Relaxed point defects in ZnGa4Sb4Te (R3m)

Each is one defect in a periodic cell, named by the atoms that it adds and removes. Nearby atoms may have rearranged, and its site needn't be the most stable one. Unless it was free, the lattice is the bulk crystal's, which may come from another functional.

One Te vacancy (Ga28Sb28Te6Zn7, charge +2), relaxed in r2SCAN:
69
Lattice="-8.6661 -7.505 0 2.1665 -11.2576 0 0 -2.5017 17.7261" pbc="T T T"
Te -4.332 -12.493 0.982
Te -0.03 -12.513 0.99
Te -6.475 -8.765 0.987
Te -2.187 -8.787 0.988
Te -4.283 -5.041 0.984
Te 0.042 -4.978 0.994
Ga -4.305 -12.495 3.646
Ga -2.203 -8.714 3.65
Ga -4.338 -4.958 3.646
Ga 0.011 -12.525 3.653
Ga -6.524 -8.778 3.651
Ga -0.046 -4.996 3.655
Ga -6.509 -16.25 4.091
Sb -2.157 -13.754 4.52
Sb -6.497 -13.7 4.511
Sb -4.33 -10.013 4.503
Sb -0.056 -10.038 4.506
Sb -6.452 -6.29 4.506
Sb -2.185 -6.247 4.513
Sb 0.004 -2.515 4.523
Ga -4.335 -17.506 7.207
Ga -2.172 -13.756 7.19
Ga -6.509 -13.736 7.208
Ga -4.34 -9.993 7.175
Ga -0.014 -10.007 7.204
Ga -2.177 -6.235 7.183
Ga -0.011 -2.496 7.193
Sb -6.497 -18.77 8.049
Sb -4.332 -15.012 8.043
Sb -2.175 -11.267 8.046
Sb -4.32 -7.51 8.047
Sb -0.003 -7.509 8.033
Sb -6.494 -11.245 8.051
Sb -2.164 -3.753 8.051
Ga -6.502 -18.759 10.718
Ga -4.338 -15.004 10.71
Ga -6.5 -11.253 10.71
Ga -2.176 -11.259 10.708
Ga -4.344 -7.501 10.708
Ga -0.003 -7.513 10.696
Ga -2.165 -3.742 10.708
Sb -2.152 -16.266 11.55
Sb 0.009 -5.023 11.543
Sb -6.491 -16.269 11.572
Sb -4.328 -12.517 11.571
Sb 0.005 -12.514 11.573
Sb -6.491 -8.765 11.576
Sb -2.165 -8.764 11.551
Ga -2.15 -16.264 14.196
Ga -6.499 -16.22 14.227
Ga -4.337 -12.501 14.223
Ga -0.041 -12.528 14.227
Ga -6.465 -8.774 14.229
Ga -2.169 -8.737 14.197
Ga -0.011 -5.018 14.188
Sb -4.328 -17.526 15.046
Sb 0.019 -10.021 15.045
Sb 0.006 -2.509 15.037
Sb -2.179 -13.786 15.106
Sb -6.494 -13.748 15.106
Sb -4.3 -10.018 15.104
Sb -2.152 -6.265 15.116
Zn -3.867 -17.273 17.53
Zn -0.449 -9.747 17.532
Zn -0.004 -3.024 17.526
Zn -6.476 -13.761 17.688
Zn -2.177 -13.759 17.689
Zn -4.339 -10.025 17.686
Zn -2.137 -6.254 17.718

One Te vacancy (Ga28Sb28Te6Zn7, charge -2), loosely relaxed in r2SCAN:
69
Lattice="-8.6661 -7.505 0 2.1665 -11.2576 0 0 -2.5017 17.7261" pbc="T T T"
Zn -5.845 -17.898 0.053
Zn -4.606 -15.758 0.055
Zn -2.172 -11.494 0.086
Zn -6.381 -11.317 0.065
Zn -4.272 -7.522 0.076
Zn -2.098 -3.597 0.078
Te -4.378 -12.82 0.966
Te 0.194 -12.343 0.976
Te -2.174 -8.906 1.027
Te -6.464 -8.76 0.979
Te -4.229 -4.99 0.978
Te 0.044 -4.986 1.023
Ga -6.659 -16.196 2.67
Ga -4.435 -12.542 3.632
Ga -0.052 -12.442 3.626
Ga -4.379 -5.022 3.647
Ga -2.151 -8.803 3.724
Ga -6.503 -8.685 3.65
Ga 0.036 -5.001 3.724
Sb -4.509 -17.404 4.314
Sb -6.52 -13.936 4.43
Sb 0.118 -9.945 4.448
Sb -2.189 -13.757 4.466
Sb -4.365 -10.033 4.488
Sb -2.178 -6.267 4.487
Sb -0.02 -2.477 4.478
Ga -4.397 -17.468 7.011
Ga -6.529 -13.754 7.086
Ga -2.187 -13.745 7.132
Ga -0.035 -9.986 7.106
Ga -2.179 -6.251 7.147
Ga -0.023 -2.48 7.14
Ga -4.365 -10.003 7.151
Sb -6.516 -18.747 8.02
Sb -4.35 -15.009 8.021
Sb -6.519 -11.273 8.021
Sb -2.174 -11.256 8.037
Sb -4.375 -7.486 7.975
Sb -0.001 -7.51 8.049
Sb -2.174 -3.752 8.038
Ga -6.508 -18.757 10.691
Ga -4.34 -15.014 10.697
Ga -6.507 -11.266 10.688
Ga -2.174 -11.258 10.711
Ga -4.345 -7.491 10.653
Ga -0.003 -7.491 10.717
Ga -2.175 -3.745 10.71
Sb -6.495 -16.274 11.61
Sb -2.162 -16.277 11.594
Sb -4.33 -12.524 11.603
Sb 0.008 -12.517 11.622
Sb -6.485 -8.769 11.551
Sb -2.168 -8.757 11.598
Sb 0.008 -5 11.627
Ga -6.517 -8.743 14.206
Ga -6.445 -16.26 14.29
Ga -2.173 -16.278 14.277
Ga 0.026 -12.551 14.31
Ga -4.327 -12.506 14.282
Ga -2.173 -8.745 14.289
Ga 0.01 -4.96 14.313
Sb 0.041 -10.031 15.148
Sb -4.302 -17.555 15.196
Sb -6.483 -13.77 15.175
Sb -2.16 -13.793 15.185
Sb -4.332 -10.01 15.167
Sb -2.138 -6.247 15.182
Sb 0.052 -2.479 15.256
Zn -0.312 -9.874 17.711

One Te vacancy (Ga28Sb28Te6Zn7, charge +1, atomic moments summing to 0.5 μB), relaxed in r2SCAN:
69
Lattice="-8.6661 -7.505 0 2.1665 -11.2576 0 0 -2.5017 17.7261" pbc="T T T"
Zn -2.135 -3.758 0.013
Te -4.329 -12.492 1.014
Te -0.024 -12.519 1.013
Te -6.476 -8.771 1.02
Te -2.191 -8.79 1.017
Te -4.284 -5.038 1.01
Te 0.041 -4.98 1.018
Ga -6.517 -16.233 3.389
Ga -4.364 -12.496 3.698
Ga -0.013 -12.477 3.696
Ga -6.519 -8.717 3.705
Ga -2.174 -8.749 3.7
Ga -4.356 -4.983 3.692
Ga 0 -4.989 3.702
Sb -4.379 -17.472 4.476
Sb -6.503 -13.801 4.487
Sb -2.171 -13.747 4.516
Sb -4.343 -10.002 4.515
Sb 0.039 -9.978 4.475
Sb -2.172 -6.25 4.509
Sb -0.005 -2.495 4.519
Ga -4.351 -17.496 7.159
Ga -6.506 -13.759 7.164
Ga -2.175 -13.753 7.181
Ga -4.345 -9.994 7.179
Ga -0.002 -9.999 7.153
Ga -2.174 -6.244 7.176
Ga -0.009 -2.492 7.183
Sb -6.498 -18.763 8.042
Sb -4.333 -15.015 8.042
Sb -6.497 -11.264 8.035
Sb -2.163 -11.259 8.03
Sb -4.334 -7.504 8.033
Sb 0.005 -7.515 8.031
Sb -2.164 -3.756 8.045
Ga -6.501 -18.759 10.708
Ga -4.337 -15.006 10.706
Ga -6.5 -11.258 10.699
Ga -2.17 -11.255 10.695
Ga -4.341 -7.501 10.697
Ga -0.003 -7.512 10.691
Ga -2.168 -3.745 10.703
Sb -6.491 -16.27 11.579
Sb -2.154 -16.27 11.567
Sb -4.325 -12.517 11.571
Sb 0.008 -12.515 11.58
Sb -6.49 -8.768 11.579
Sb -2.161 -8.765 11.565
Sb 0.008 -5.023 11.555
Ga -2.154 -16.267 14.22
Ga -6.498 -16.225 14.238
Ga -4.334 -12.504 14.228
Ga -0.037 -12.53 14.239
Ga -6.466 -8.774 14.238
Ga -2.167 -8.746 14.221
Ga -0.008 -5.019 14.205
Sb -4.33 -17.53 15.083
Sb -6.49 -13.751 15.127
Sb -2.176 -13.787 15.13
Sb -4.302 -10.025 15.129
Sb 0.025 -10.027 15.082
Sb -2.151 -6.268 15.133
Sb 0.01 -2.512 15.067
Zn -3.899 -17.288 17.585
Zn -0.414 -9.772 17.589
Zn 0.003 -3.009 17.569
Zn -6.472 -13.769 17.718
Zn -2.167 -13.76 17.721
Zn -4.345 -10.025 17.719

One Te vacancy (Ga28Sb28Te6Zn7, charge -1, atomic moments summing to 0.6 μB), relaxed in r2SCAN:
69
Lattice="-8.6661 -7.505 0 2.1665 -11.2576 0 0 -2.5017 17.7261" pbc="T T T"
Zn -6.44 -11.275 0.05
Zn -4.652 -15.552 0.124
Zn -2.184 -11.467 0.064
Zn -4.326 -7.506 0.06
Zn -2.147 -3.596 0.068
Zn -5.976 -17.83 0.153
Te -4.413 -12.769 0.954
Te 0.162 -12.343 0.955
Te -2.216 -8.886 1
Te -6.527 -8.701 0.987
Te -4.305 -4.981 0.985
Te -0.001 -4.974 1.008
Ga -6.441 -16.347 2.881
Ga -4.391 -12.565 3.623
Ga -0.017 -12.492 3.595
Ga -2.126 -8.809 3.682
Ga -6.472 -8.733 3.653
Ga -4.335 -5.031 3.653
Ga 0.051 -5.034 3.696
Sb -4.392 -17.481 4.416
Sb -6.484 -13.963 4.38
Sb 0.136 -9.989 4.397
Sb -2.157 -13.776 4.468
Sb -4.322 -10.063 4.476
Sb -2.147 -6.291 4.483
Sb 0.01 -2.515 4.476
Ga -4.354 -17.498 7.098
Ga -6.51 -13.794 7.067
Ga -2.167 -13.758 7.134
Ga -4.34 -10.028 7.143
Ga 0.01 -9.993 7.081
Ga -2.164 -6.268 7.148
Ga -0.011 -2.497 7.14
Sb -6.499 -18.767 8.029
Sb -4.329 -15.017 8.026
Sb -6.503 -11.299 7.997
Sb -2.142 -11.265 8.017
Sb -4.339 -7.523 7.999
Sb 0.014 -7.522 8.042
Sb -2.163 -3.773 8.04
Ga -6.514 -18.761 10.699
Ga -4.336 -15.006 10.701
Ga -6.507 -11.271 10.674
Ga -2.159 -11.252 10.696
Ga -4.342 -7.498 10.668
Ga 0.005 -7.48 10.722
Ga -2.179 -3.755 10.716
Sb -6.492 -8.773 11.548
Sb -6.489 -16.271 11.603
Sb -2.172 -16.284 11.61
Sb -4.323 -12.513 11.583
Sb 0.007 -12.526 11.62
Sb -2.163 -8.754 11.576
Sb 0.008 -4.986 11.642
Ga -6.526 -8.736 14.204
Ga -2.2 -8.718 14.249
Ga -2.197 -16.268 14.296
Ga -6.478 -16.237 14.278
Ga -4.331 -12.483 14.259
Ga 0.005 -12.538 14.303
Ga -0.001 -4.931 14.345
Sb -0.001 -10.009 15.1
Sb -4.353 -17.555 15.213
Sb -2.18 -13.778 15.174
Sb -6.486 -13.745 15.165
Sb -4.343 -9.992 15.153
Sb -2.16 -6.236 15.178
Sb 0.04 -2.422 15.293
Zn -0.437 -9.81 17.623

One Sb vacancy (Ga28Sb27Te7Zn7, charge +3), relaxed in r2SCAN:
69
Lattice="-8.6661 -7.505 0 2.1665 -11.2576 0 0 -2.5017 17.7261" pbc="T T T"
Zn -2.167 -11.204 0.048
Zn -2.199 -3.707 0.049
Zn -4.362 -15.059 0.056
Zn 2.114 -11.27 0.058
Zn 0.043 -7.551 0.058
Zn -4.279 -7.49 0.058
Zn -6.503 -11.251 0.756
Te -6.49 -16.293 0.994
Te -4.287 -12.547 0.968
Te -0.023 -12.501 0.98
Te -6.49 -8.695 0.986
Te -2.147 -8.743 0.982
Te -4.329 -5.001 0.977
Te -0.05 -5.038 0.97
Ga -4.338 -4.994 3.648
Ga -6.516 -16.248 3.661
Ga -4.327 -12.506 3.671
Ga -0.016 -12.494 3.652
Ga -6.51 -8.731 3.683
Ga -2.178 -8.747 3.653
Ga -0.019 -5.001 3.665
Sb -4.332 -17.498 4.496
Sb -6.496 -13.759 4.49
Sb -2.156 -13.771 4.497
Sb -4.332 -10.012 4.486
Sb -0.004 -10.009 4.487
Sb -2.171 -6.263 4.496
Sb -0.004 -2.505 4.478
Ga -0.005 -10.003 7.147
Ga -0.006 -2.496 7.139
Ga -4.332 -17.5 7.156
Ga -6.504 -13.755 7.156
Ga -2.168 -13.752 7.158
Ga -4.34 -10.002 7.15
Ga -2.173 -6.251 7.158
Sb -6.492 -18.77 7.988
Sb -4.325 -15.012 8.011
Sb -6.497 -11.264 8.002
Sb -2.159 -11.263 8
Sb -4.327 -7.514 8.002
Sb 0.006 -7.515 8.008
Sb -2.157 -3.758 8.003
Ga -6.516 -18.777 10.632
Ga -2.146 -11.253 10.645
Ga -4.333 -7.505 10.644
Ga -2.174 -3.732 10.649
Ga -4.293 -15.035 10.658
Ga -6.503 -11.212 10.651
Ga -0.039 -7.527 10.656
Sb -6.492 -16.26 11.49
Sb -2.135 -16.283 11.536
Sb -4.337 -12.526 11.489
Sb -2.178 -8.777 11.541
Sb -6.495 -8.739 11.527
Sb 0.026 -5.023 11.499
Sb 0.014 -12.517 11.555
Ga -6.513 -16.782 14.038
Ga -3.869 -12.247 14.031
Ga -0.462 -4.747 14.044
Ga -2.197 -16.257 14.169
Ga 0.039 -12.496 14.207
Ga -6.49 -8.761 14.155
Ga -2.181 -8.756 14.175
Sb -4.301 -17.532 15.169
Sb -2.102 -13.792 15.162
Sb -4.341 -9.965 15.169
Sb -0.051 -10.01 15.175
Sb -2.225 -6.302 15.164
Sb 0.052 -2.461 15.175

One Sb vacancy (Ga28Sb27Te7Zn7, charge -3), relaxed in r2SCAN:
69
Lattice="-8.6661 -7.505 0 2.1665 -11.2576 0 0 -2.5017 17.7261" pbc="T T T"
Zn -6.497 -18.766 0.05
Zn -4.349 -14.942 0.002
Zn -0.012 -7.473 0
Zn -6.508 -11.365 0.067
Zn -2.25 -11.322 0.081
Zn -4.335 -7.509 0.057
Zn -2.126 -3.825 0.068
Te -6.499 -16.231 0.928
Te 0.004 -12.534 0.993
Te -6.506 -8.789 0.992
Te -2.175 -8.8 1.002
Te -4.345 -5.004 1.003
Te -4.384 -12.563 1.144
Te 0.012 -5.064 1.094
Ga -6.45 -15.398 3.58
Ga 0.08 -12.476 3.694
Ga -2.245 -8.905 3.73
Ga -6.572 -8.737 3.707
Ga -4.301 -4.998 3.728
Ga 0.528 -5.595 3.981
Ga -4.935 -13.14 4.127
Sb -4.461 -17.36 4.434
Sb 0.188 -9.828 4.413
Sb -2.201 -13.703 4.474
Sb -4.487 -10.254 4.468
Sb -2.126 -6.334 4.459
Sb 0.017 -2.731 4.45
Ga -6.458 -13.558 6.515
Ga -4.343 -17.419 7.098
Ga -2.141 -13.763 7.126
Ga -4.382 -9.984 7.116
Ga 0.019 -9.918 7.08
Ga -2.152 -6.271 7.113
Ga 0.035 -2.477 7.107
Sb -4.402 -14.907 7.941
Sb 0.138 -7.403 7.895
Sb -6.491 -18.737 7.984
Sb -6.49 -11.286 8.02
Sb -2.141 -11.226 7.966
Sb -4.347 -7.479 7.986
Sb -2.128 -3.758 8.003
Ga -6.502 -18.741 10.65
Ga -4.335 -14.973 10.61
Ga -2.162 -11.231 10.635
Ga -4.349 -7.482 10.644
Ga 0.026 -7.457 10.579
Ga -6.501 -11.242 10.669
Ga -2.147 -3.74 10.655
Sb -6.488 -16.243 11.543
Sb -2.152 -16.246 11.542
Sb -2.142 -8.73 11.511
Sb -4.315 -12.497 11.569
Sb 0.008 -12.506 11.564
Sb -6.495 -8.75 11.567
Sb 0.021 -5.002 11.586
Ga -2.167 -16.253 14.218
Ga -6.507 -16.247 14.218
Ga -4.336 -12.501 14.244
Ga -0.026 -12.504 14.244
Ga -6.507 -8.749 14.241
Ga -2.172 -8.734 14.192
Ga 0 -5.001 14.258
Sb -4.321 -17.511 15.114
Sb -4.319 -10.005 15.144
Sb -0.011 -10.005 15.11
Sb -0.002 -2.502 15.148
Sb -6.488 -13.77 15.163
Sb -2.174 -13.781 15.169
Sb -2.159 -6.263 15.156

One Sb vacancy (Ga28Sb27Te7Zn7, charge +1), relaxed in r2SCAN:
69
Lattice="-8.6661 -7.505 0 2.1665 -11.2576 0 0 -2.5017 17.7261" pbc="T T T"
Zn -4.31 -7.487 0.011
Zn 0.028 -7.515 0.015
Zn -6.548 -11.233 0.612
Te -4.32 -12.518 0.935
Te -0.031 -12.498 0.935
Te -4.361 -4.989 0.944
Te -6.512 -16.281 0.968
Te -6.52 -8.683 0.968
Te -2.162 -8.726 0.961
Te -0.085 -5.016 0.969
Ga -6.53 -16.248 3.634
Ga -4.348 -12.489 3.638
Ga -0.032 -12.479 3.596
Ga -2.193 -8.735 3.632
Ga -4.366 -4.971 3.61
Ga -6.53 -8.726 3.653
Ga -0.032 -4.991 3.652
Sb -4.345 -17.492 4.494
Sb -6.508 -13.756 4.477
Sb -2.167 -13.75 4.49
Sb -4.35 -10 4.486
Sb -0.019 -10.003 4.484
Sb -2.2 -6.246 4.482
Sb -0.028 -2.49 4.472
Ga -6.525 -13.74 7.149
Ga -2.193 -6.231 7.146
Ga -0.027 -2.49 7.142
Ga -4.344 -17.496 7.163
Ga -2.169 -13.751 7.17
Ga -4.36 -9.994 7.162
Ga -0.023 -9.988 7.156
Sb -6.51 -18.759 8.005
Sb -4.34 -15.002 8.022
Sb -6.521 -11.255 8.02
Sb -2.175 -11.258 8.022
Sb -4.336 -7.505 8.029
Sb -0.019 -7.497 8.007
Sb -2.16 -3.757 8.054
Ga -6.523 -18.76 10.665
Ga -4.31 -15.029 10.687
Ga -6.6 -11.258 10.682
Ga -2.159 -11.243 10.688
Ga -4.341 -7.507 10.693
Ga -0.053 -7.424 10.663
Ga -2.124 -3.772 10.734
Sb -6.53 -16.231 11.483
Sb -4.37 -12.507 11.487
Sb -6.514 -8.754 11.54
Sb -2.143 -16.276 11.567
Sb 0.008 -12.523 11.568
Sb -2.161 -8.763 11.566
Sb 0.02 -5.031 11.726
Ga -6.557 -16.485 14.089
Ga -4.001 -12.266 14.059
Ga -2.112 -16.298 14.224
Ga 0.139 -12.567 14.226
Ga -6.608 -8.747 14.19
Ga -2.198 -8.742 14.229
Ga 0.592 -5.463 14.455
Sb -4.352 -17.475 15.118
Sb -2.118 -13.764 15.107
Sb -0.018 -10.013 15.141
Sb -4.4 -9.934 15.138
Sb -2.057 -6.254 15.081
Sb 0.076 -2.701 15.084
Zn -4.388 -17.537 17.716
Zn -2.17 -13.696 17.707
Zn 2.102 -13.739 17.655
Zn -2.246 -6.218 17.655

One Sb vacancy (Ga28Sb27Te7Zn7, charge -1), relaxed in r2SCAN:
69
Lattice="-8.6661 -7.505 0 2.1665 -11.2576 0 0 -2.5017 17.7261" pbc="T T T"
Zn -6.53 -11.287 0.039
Zn -2.171 -11.242 0.032
Zn -2.185 -3.757 0.048
Zn -6.486 -18.686 0.075
Zn -4.335 -7.494 0.05
Te -6.504 -16.119 1.045
Te -4.345 -12.517 0.981
Te 0.026 -12.483 0.972
Te -6.508 -8.752 0.981
Te -2.168 -8.766 0.99
Te -4.353 -4.989 0.987
Te -0.019 -5.024 0.99
Ga -6.444 -15.066 3.647
Ga -4.582 -13.011 3.667
Ga 0.178 -12.448 3.652
Ga -2.194 -8.959 3.7
Ga -6.526 -8.73 3.679
Ga 0.306 -5.541 3.692
Ga -4.328 -5.031 3.697
Sb -4.514 -17.334 4.376
Sb -2.074 -13.724 4.425
Sb -4.446 -10.282 4.413
Sb 0.266 -9.785 4.389
Sb -2.18 -6.389 4.421
Sb 0.073 -2.751 4.411
Ga -4.357 -17.539 7.012
Ga 0.03 -10.013 7.031
Ga -2.131 -13.731 7.069
Ga -4.325 -10.036 7.057
Ga -2.215 -6.253 7.06
Ga -0.034 -2.514 7.056
Ga -6.51 -13.768 7.609
Sb -6.489 -18.79 7.986
Sb -4.261 -15.062 7.989
Sb -2.138 -11.254 7.978
Sb -6.505 -11.208 8.042
Sb -0.072 -7.553 8.028
Sb -4.351 -7.538 7.96
Sb -2.164 -3.78 7.998
Ga -4.351 -7.503 10.633
Ga -6.512 -18.763 10.653
Ga -4.337 -15 10.689
Ga -6.511 -11.251 10.728
Ga -2.161 -11.251 10.651
Ga -0.023 -7.494 10.717
Ga -2.174 -3.743 10.658
Sb -6.498 -16.272 11.56
Sb -2.15 -16.276 11.551
Sb -4.317 -12.51 11.569
Sb 0.005 -12.518 11.563
Sb -2.189 -8.77 11.567
Sb -6.5 -8.748 11.572
Sb -0.011 -4.998 11.605
Ga -6.513 -16.249 14.238
Ga -2.177 -16.249 14.228
Ga -0.015 -12.494 14.239
Ga -6.506 -8.74 14.245
Ga -2.197 -8.74 14.239
Ga -4.342 -12.501 14.251
Ga -0.016 -4.977 14.292
Sb -4.327 -17.509 15.109
Sb -6.5 -13.762 15.146
Sb -2.163 -13.768 15.136
Sb -4.338 -10.011 15.148
Sb -0.015 -10.007 15.108
Sb -2.177 -6.255 15.152
Sb 0.002 -2.467 15.166
Zn -4.359 -17.481 17.707
Zn -0.002 -9.982 17.712

One Sb vacancy (Ga28Sb27Te7Zn7, charge +2, atomic moments summing to 0.4 μB), loosely relaxed in r2SCAN:
69
Lattice="-8.6661 -7.505 0 2.1665 -11.2576 0 0 -2.5017 17.7261" pbc="T T T"
Zn -4.384 -15.048 0.026
Zn -2.159 -11.199 0.004
Zn -4.289 -7.486 0.043
Zn 0.035 -7.524 0.043
Zn -6.518 -11.231 0.692
Te -4.298 -12.529 0.947
Te -6.505 -16.289 0.988
Te -0.022 -12.502 0.959
Te -6.506 -8.68 0.978
Te -2.149 -8.737 0.975
Te -4.351 -4.993 0.971
Te -0.065 -5.015 0.966
Ga -0.021 -12.487 3.631
Ga -2.181 -8.738 3.647
Ga -4.351 -4.983 3.64
Ga -6.524 -16.243 3.654
Ga -4.339 -12.496 3.651
Ga -6.516 -8.729 3.668
Ga -0.024 -4.995 3.656
Sb -4.34 -17.497 4.497
Sb -6.502 -13.753 4.488
Sb -2.164 -13.758 4.491
Sb -4.336 -10.006 4.484
Sb -0.009 -10.006 4.488
Sb -2.181 -6.253 4.492
Sb -0.012 -2.498 4.473
Ga -0.019 -2.498 7.136
Ga -4.338 -17.502 7.159
Ga -6.51 -13.751 7.158
Ga -2.17 -13.752 7.158
Ga -4.345 -10.001 7.152
Ga -0.011 -9.999 7.152
Ga -2.18 -6.245 7.154
Sb -6.498 -18.772 7.994
Sb -4.328 -15.012 8.018
Sb -6.506 -11.259 8.008
Sb -2.164 -11.263 8.011
Sb -4.331 -7.513 8.014
Sb -0.004 -7.51 8.011
Sb -2.164 -3.759 8.023
Ga -6.512 -18.779 10.644
Ga -4.298 -15.036 10.675
Ga -2.151 -11.252 10.664
Ga -6.548 -11.237 10.663
Ga -4.339 -7.509 10.664
Ga -0.045 -7.482 10.662
Ga -2.147 -3.749 10.685
Sb -6.509 -16.256 11.482
Sb -2.132 -16.28 11.545
Sb -4.352 -12.519 11.49
Sb -6.499 -8.754 11.543
Sb 0.014 -12.521 11.561
Sb -2.172 -8.773 11.55
Sb 0.016 -5.023 11.596
Ga -6.534 -16.708 14.045
Ga -3.932 -12.257 14.046
Ga -2.16 -16.271 14.186
Ga 0.069 -12.506 14.215
Ga -6.545 -8.753 14.185
Ga -2.199 -8.74 14.196
Ga 0.056 -5.074 14.262
Sb -4.32 -17.506 15.146
Sb -2.107 -13.78 15.128
Sb -2.165 -6.272 15.122
Sb 0.036 -2.544 15.125
Sb -4.37 -9.953 15.159
Sb -0.052 -9.996 15.164
Zn 2.112 -13.754 17.719
Zn -2.23 -6.22 17.715

One Sb vacancy (Ga28Sb27Te7Zn7, charge -4, atomic moments summing to 0.6 μB), relaxed in r2SCAN:
69
Lattice="-8.6661 -7.505 0 2.1665 -11.2576 0 0 -2.5017 17.7261" pbc="T T T"
Zn -4.377 -14.981 0.037
Zn 0.023 -7.491 0.035
Zn -6.496 -18.738 0.059
Zn -6.499 -11.336 0.05
Zn -2.228 -11.311 0.064
Zn -4.335 -7.514 0.063
Zn -2.126 -3.806 0.066
Te -6.5 -16.249 1.011
Te 0.008 -12.528 0.998
Te -6.504 -8.781 0.999
Te -2.164 -8.788 1
Te -4.337 -5.007 1.006
Te 0.022 -5.045 1.046
Te -4.363 -12.546 1.064
Ga 0.006 -12.5 3.728
Ga -2.233 -8.816 3.743
Ga -6.556 -8.727 3.74
Ga -6.48 -15.455 3.792
Ga -4.282 -4.988 3.754
Ga 0.698 -5.48 3.936
Ga -5.096 -13.026 4
Sb -4.426 -17.392 4.441
Sb -2.297 -13.689 4.445
Sb 0.127 -9.888 4.43
Sb -2.029 -6.248 4.435
Sb -0.003 -2.687 4.446
Sb -4.433 -10.192 4.463
Ga -6.48 -13.682 6.446
Ga -4.33 -17.439 7.102
Ga -2.168 -13.776 7.101
Ga -4.388 -9.994 7.114
Ga -0.012 -9.94 7.091
Ga -2.132 -6.272 7.095
Ga 0.048 -2.487 7.101
Sb 0.126 -7.431 7.93
Sb -6.494 -18.744 7.983
Sb -4.408 -14.931 7.951
Sb -6.49 -11.35 7.978
Sb -2.159 -11.249 7.979
Sb -4.331 -7.489 7.987
Sb -2.134 -3.755 7.989
Ga -6.501 -18.738 10.644
Ga -4.333 -14.981 10.608
Ga -6.498 -11.243 10.629
Ga -2.169 -11.239 10.639
Ga -4.341 -7.482 10.645
Ga 0.013 -7.475 10.593
Ga -2.153 -3.74 10.644
Sb -2.149 -8.742 11.537
Sb -6.487 -16.246 11.552
Sb -2.155 -16.246 11.55
Sb -4.322 -12.501 11.565
Sb 0.011 -12.508 11.559
Sb -6.494 -8.755 11.558
Sb 0.021 -5.002 11.569
Ga -6.504 -16.252 14.226
Ga -2.172 -16.255 14.225
Ga -4.335 -12.502 14.236
Ga -0.007 -12.5 14.234
Ga -6.504 -8.75 14.233
Ga -2.171 -8.744 14.217
Ga -0.002 -4.998 14.241
Sb -4.323 -17.521 15.135
Sb -6.49 -13.765 15.146
Sb -4.322 -10.012 15.149
Sb 0 -10.011 15.132
Sb 0.006 -2.505 15.148
Sb -2.16 -13.771 15.151
Sb -2.16 -6.261 15.151

One Sb vacancy (Ga28Sb27Te7Zn7, charge -2, atomic moments summing to 0.5 μB), loosely relaxed in r2SCAN:
69
Lattice="-8.6661 -7.505 0 2.1665 -11.2576 0 0 -2.5017 17.7261" pbc="T T T"
Zn -6.528 -11.325 0.049
Zn 0.025 -7.486 0.021
Zn -6.484 -18.69 0.067
Zn -2.194 -11.269 0.052
Zn -4.333 -7.504 0.051
Zn -2.158 -3.793 0.059
Te -4.354 -12.545 1.021
Te 0.026 -12.502 0.974
Te -6.509 -8.766 0.982
Te -2.166 -8.776 0.997
Te -4.351 -5 0.996
Te -6.495 -16.165 1.07
Te -0.001 -5.043 1.062
Ga 0.14 -12.436 3.659
Ga -2.207 -8.916 3.712
Ga -6.545 -8.721 3.685
Ga -4.315 -5.006 3.712
Ga -6.422 -15.151 3.778
Ga -4.671 -13.011 3.774
Ga 0.398 -5.53 3.869
Sb -4.487 -17.331 4.421
Sb -4.458 -10.246 4.449
Sb 0.236 -9.778 4.423
Sb -2.11 -13.702 4.461
Sb -2.164 -6.353 4.46
Sb 0.044 -2.711 4.451
Ga -6.542 -13.736 6.798
Ga -4.334 -17.476 7.068
Ga -2.147 -13.761 7.116
Ga -4.375 -10.026 7.103
Ga -0.004 -9.965 7.073
Ga -2.186 -6.278 7.111
Ga 0.006 -2.485 7.105
Sb -4.362 -14.977 7.946
Sb -6.496 -18.748 7.986
Sb -6.513 -11.307 7.983
Sb -2.155 -11.253 7.978
Sb -4.353 -7.524 7.986
Sb 0.024 -7.488 7.985
Sb -2.147 -3.773 8.005
Ga -4.345 -14.987 10.635
Ga -2.168 -11.243 10.646
Ga -4.353 -7.503 10.648
Ga -6.509 -18.756 10.651
Ga -6.511 -11.276 10.659
Ga 0.007 -7.481 10.658
Ga -2.162 -3.748 10.661
Sb -2.159 -16.267 11.541
Sb -2.163 -8.754 11.546
Sb -6.49 -16.263 11.555
Sb -4.323 -12.51 11.563
Sb 0.003 -12.515 11.563
Sb -6.504 -8.773 11.55
Sb 0.005 -5.006 11.599
Ga -6.513 -16.256 14.23
Ga -2.178 -16.257 14.222
Ga -4.341 -12.505 14.244
Ga -0.017 -12.501 14.241
Ga -6.502 -8.758 14.226
Ga -2.178 -8.748 14.223
Ga -0.007 -4.99 14.278
Sb -4.328 -17.525 15.105
Sb -2.168 -13.777 15.148
Sb -4.327 -10.014 15.144
Sb -0.008 -10.014 15.13
Sb -6.494 -13.771 15.152
Sb -2.168 -6.266 15.152
Sb 0.004 -2.481 15.159
Zn -4.372 -17.499 17.712
